Relaxed crystal structures

Ag5Al3Se6I2 (I-43m), relaxed in r2SCAN+rVV10:
{"group": "I-43m", "cell": {"a": 11.873}, "sites": [["Al", "12d", 0.25, 0.5, 0], ["Ag", "12e", 0.288, 0, 0], ["Ag", "8c", 0.26, 0.26, 0.26], ["I", "8c", 0.1215, 0.1215, 0.1215], ["Se", "24g", 0.3661, 0.3661, 0.0982]]}

Cu4Al4PSe6I (F-43m), relaxed in r2SCAN+rVV10:
{"group": "F-43m", "cell": {"a": 11.169}, "sites": [["P", "4a", 0, 0, 0], ["I", "4b", 0.5, 0.5, 0.5], ["Al", "16e", 0.1255, 0.1255, 0.1255], ["Cu", "16e", 0.6314, 0.6314, 0.6314], ["Se", "24g", 0.0001, 0.25, 0.25]]}

Li5Al3Se6I2 (I-43m), relaxed in r2SCAN+rVV10:
{"group": "I-43m", "cell": {"a": 11.618}, "sites": [["Al", "12d", 0.25, 0.5, 0], ["Li", "12e", 0.2754, 0, 0], ["Li", "8c", 0.2553, 0.2553, 0.2553], ["I", "8c", 0.1241, 0.1241, 0.1241], ["Se", "24g", 0.3693, 0.3693, 0.1078]]}

Li3Cu2Al3Se6I2 (I-43m), relaxed in r2SCAN+rVV10:
{"group": "I-43m", "cell": {"a": 11.451}, "sites": [["Al", "12d", 0.25, 0.5, 0], ["Li", "12e", 0.2728, 0, 0], ["Cu", "8c", 0.2558, 0.2558, 0.2558], ["I", "8c", 0.1247, 0.1247, 0.1247], ["Se", "24g", 0.3681, 0.3681, 0.1142]]}

Li5Al3Se6Br2 (I-43m), relaxed in r2SCAN+rVV10:
{"group": "I-43m", "cell": {"a": 11.389}, "sites": [["Al", "12d", 0.25, 0.5, 0], ["Li", "12e", 0.2569, 0, 0], ["Li", "8c", 0.2424, 0.2424, 0.2424], ["Br", "8c", 0.1196, 0.1196, 0.1196], ["Se", "24g", 0.3696, 0.3696, 0.1143]]}

Li3Ag2Al3Se6Br2 (I-43m), relaxed in r2SCAN+rVV10:
{"group": "I-43m", "cell": {"a": 11.554}, "sites": [["Al", "12d", 0.25, 0.5, 0], ["Li", "12e", 0.2539, 0, 0], ["Ag", "8c", 0.2522, 0.2522, 0.2522], ["Br", "8c", 0.1162, 0.1162, 0.1162], ["Se", "24g", 0.3741, 0.3741, 0.1093]]}

Li4Al4AsSe6Br (F-43m), relaxed in r2SCAN+rVV10:
{"group": "F-43m", "cell": {"a": 11.316}, "sites": [["As", "4a", 0, 0, 0], ["Br", "4b", 0.5, 0.5, 0.5], ["Al", "16e", 0.1288, 0.1288, 0.1288], ["Li", "16e", 0.6222, 0.6222, 0.6222], ["Se", "24g", 0.0042, 0.25, 0.25]]}
